Relaxed structures: Fm-3m K2Te(111) on Fm-3m Tl2PtCl6(111)

4 cells of K2Te(111) on 3 of Tl2PtCl6(111), with [1-10] along [1-21]; the film is strained by +3.3% and +3.3% in the plane and −2.4% along its normal. The learned potential PET-MAD placed the film on the substrate, for up to three pairs of terminations. DFT then relaxed up to 6 Å on each side of the interface, with the rest of the substrate held and the rest of the film rigid, and the same atoms of each slab alone.

The interface (72 Cl, 32 K, 12 Pt, 16 Te and 24 Tl atoms), relaxed in r2SCAN+rVV10:
156
Lattice="0 11.8771 0 -10.2858 -5.9385 0 0 0 51.2" pbc="T T F"
Cl -6.854 -1.913 6.522
Cl -8.508 0.952 6.518
Cl -5.2 0.954 6.518
Cl -1.651 0.952 6.518
Cl -10.283 4.026 6.522
Cl -3.426 4.026 6.522
Cl -8.629 6.892 6.518
Cl -5.079 6.891 6.518
Cl -1.772 6.892 6.518
Tl -10.271 -1.982 6.619
Tl -6.842 3.957 6.619
Tl -3.414 9.895 6.619
Pt -6.856 -0.002 7.854
Pt -10.284 5.936 7.854
Pt -3.427 5.936 7.854
Cl -8.503 -0.951 9.214
Cl -5.216 -0.952 9.222
Cl -1.646 -0.951 9.214
Cl -6.864 1.898 9.217
Cl -0.006 1.898 9.217
Cl -8.645 4.986 9.222
Cl -5.074 4.987 9.214
Cl -1.787 4.986 9.222
Cl -3.435 7.836 9.217
Tl -6.858 -3.96 9.273
Tl -3.429 1.979 9.273
Tl 0 7.917 9.273
Tl -6.857 0 12.097
Tl 0 0 12.097
Tl -3.429 5.939 12.097
Cl -8.503 -3.009 12.153
Cl -5.212 -3.009 12.153
Cl -3.429 0.079 12.153
Cl -8.64 2.93 12.153
Cl -5.074 2.93 12.153
Cl -1.783 2.93 12.153
Cl -6.857 6.018 12.153
Cl 0 6.018 12.153
Cl -1.646 8.868 12.153
Pt -6.857 -3.959 13.496
Pt -3.429 1.979 13.496
Pt 0 7.918 13.496
Cl -8.503 -4.909 14.84
Cl -6.857 -2.059 14.84
Cl -8.64 1.029 14.84
Cl -5.074 1.029 14.84
Cl -1.783 1.029 14.84
Cl -3.429 3.88 14.84
Cl -5.212 6.968 14.84
Cl -1.646 6.968 14.84
Cl 0 9.818 14.84
Tl -3.429 -1.979 14.896
Tl -6.857 3.959 14.896
Tl 0 3.959 14.896
Tl -6.857 -3.959 17.695
Tl -3.429 1.979 17.695
Tl 0 7.918 17.695
Cl -8.64 -1.029 17.752
Cl -5.074 -1.029 17.752
Cl -1.783 -1.029 17.752
Cl -6.857 2.059 17.752
Cl 0 2.059 17.752
Cl -8.503 4.909 17.752
Cl -5.212 4.909 17.752
Cl -1.646 4.909 17.752
Cl -3.429 7.997 17.752
Pt -3.429 -1.979 19.095
Pt -6.857 3.959 19.095
Pt 0 3.959 19.095
Cl -8.64 -2.93 20.439
Cl -5.074 -2.93 20.439
Cl -3.429 -0.079 20.439
Cl -8.503 3.009 20.439
Cl -5.212 3.009 20.439
Cl -1.646 3.009 20.439
Cl -6.857 5.859 20.439
Cl 0 5.859 20.439
Cl -1.783 8.947 20.439
Tl -6.857 0 20.495
Tl 0 0 20.495
Tl -3.429 5.939 20.495
Tl -3.428 -1.978 23.205
Tl 0.001 3.96 23.246
Tl -6.858 3.961 23.298
Cl -6.865 -1.876 23.374
Cl -1.625 0.947 23.372
Cl -8.509 0.993 23.421
Cl -5.216 0.984 23.404
Cl -10.256 4.024 23.402
Cl -3.461 4.017 23.42
Cl -8.603 6.875 23.421
Cl -5.105 6.872 23.404
Cl -1.8 6.875 23.373
Pt -6.863 0.035 24.762
Pt -10.256 5.927 24.759
Pt -3.456 5.92 24.761
Tl -6.758 -3.779 25.881
Tl -3.326 1.806 25.88
Tl -0.205 7.919 25.88
Cl -10.266 -4.012 26.076
Cl -8.537 -0.94 26.076
Cl -5.17 -0.94 26.068
Cl -1.772 4.957 26.076
Cl -3.459 7.87 26.068
Cl -1.662 10.889 26.065
Cl -6.84 1.919 26.163
Cl -8.637 4.965 26.163
Cl -5.099 4.999 26.163
K -3.426 -1.977 28.57
K -8.8 -5.048 28.674
K -8.368 0.843 28.676
K -3.398 4.212 28.674
Te -6.855 3.961 29.735
Te -6.854 -2.164 29.807
Te -1.874 1.084 29.807
Te -1.551 7.024 29.807
K -5.174 0.956 30.849
K -5.092 6.92 30.849
K -0.013 9.946 30.849
K -10.284 -1.978 30.852
K -6.853 -1.976 33.258
K -1.71 0.993 33.258
K -6.853 3.962 33.258
K -1.71 6.932 33.258
Te -10.285 -1.976 34.363
Te -5.142 0.993 34.363
Te -10.285 3.962 34.363
Te -5.142 6.932 34.363
K -8.57 -4.946 35.47
K -3.427 -1.977 35.47
K -8.57 0.992 35.47
K -3.427 3.961 35.47
K -10.281 -1.976 37.842
K -5.139 0.993 37.842
K -10.281 3.962 37.842
K -5.139 6.932 37.842
Te -8.57 -4.945 38.946
Te -3.427 -1.976 38.946
Te -8.57 0.993 38.946
Te -3.427 3.962 38.946
K -6.856 -1.977 40.054
K -1.713 0.992 40.054
K -6.856 3.961 40.054
K -1.713 6.931 40.054
K -8.568 -4.935 42.402
K -3.425 -1.966 42.402
K -8.568 1.004 42.402
K -3.425 3.973 42.402
Te -6.86 -1.964 43.543
Te -1.717 1.005 43.543
Te -6.86 3.974 43.543
Te -1.717 6.943 43.543
K -5.146 1.004 44.507
K -0.003 3.973 44.507
K -5.146 6.943 44.507
K -0.003 9.912 44.507

The strained slab of Fm-3m K2Te(111) alone (32 K and 16 Te atoms), relaxed in r2SCAN+rVV10:
48
Lattice="0 11.8771 0 -10.2858 -5.9385 0 0 0 28.8" pbc="T T F"
K -8.572 -4.937 6.548
K -3.429 -1.968 6.548
K -8.572 1.002 6.548
K -3.429 3.971 6.548
Te -6.858 -1.97 7.513
Te -1.715 1 7.513
Te -6.858 3.969 7.513
Te -1.715 6.938 7.513
K -5.142 0.997 8.652
K 0 3.966 8.652
K -5.142 6.935 8.652
K 0 9.905 8.652
K -6.852 -1.972 11.004
K -1.709 0.997 11.004
K -6.852 3.966 11.004
K -1.709 6.936 11.004
Te -10.283 -1.972 12.108
Te -5.141 0.997 12.108
Te -10.283 3.967 12.108
Te -5.141 6.936 12.108
K -8.569 -4.942 13.216
K -3.426 -1.973 13.216
K -8.569 0.996 13.216
K -3.426 3.966 13.216
K -10.28 -1.972 15.587
K -5.138 0.997 15.587
K -10.28 3.966 15.587
K -5.138 6.936 15.587
Te -8.569 -4.941 16.692
Te -3.426 -1.972 16.692
Te -8.569 0.997 16.692
Te -3.426 3.967 16.692
K -6.855 -1.973 17.799
K -1.712 0.996 17.799
K -6.855 3.966 17.799
K -1.712 6.935 17.799
K -8.567 -4.931 20.147
K -3.424 -1.961 20.147
K -8.567 1.008 20.147
K -3.424 3.977 20.147
Te -6.859 -1.96 21.288
Te -1.716 1.009 21.288
Te -6.859 3.979 21.288
Te -1.716 6.948 21.288
K -5.145 1.008 22.252
K -0.002 3.978 22.252
K -5.145 6.947 22.252
K -0.002 9.916 22.252
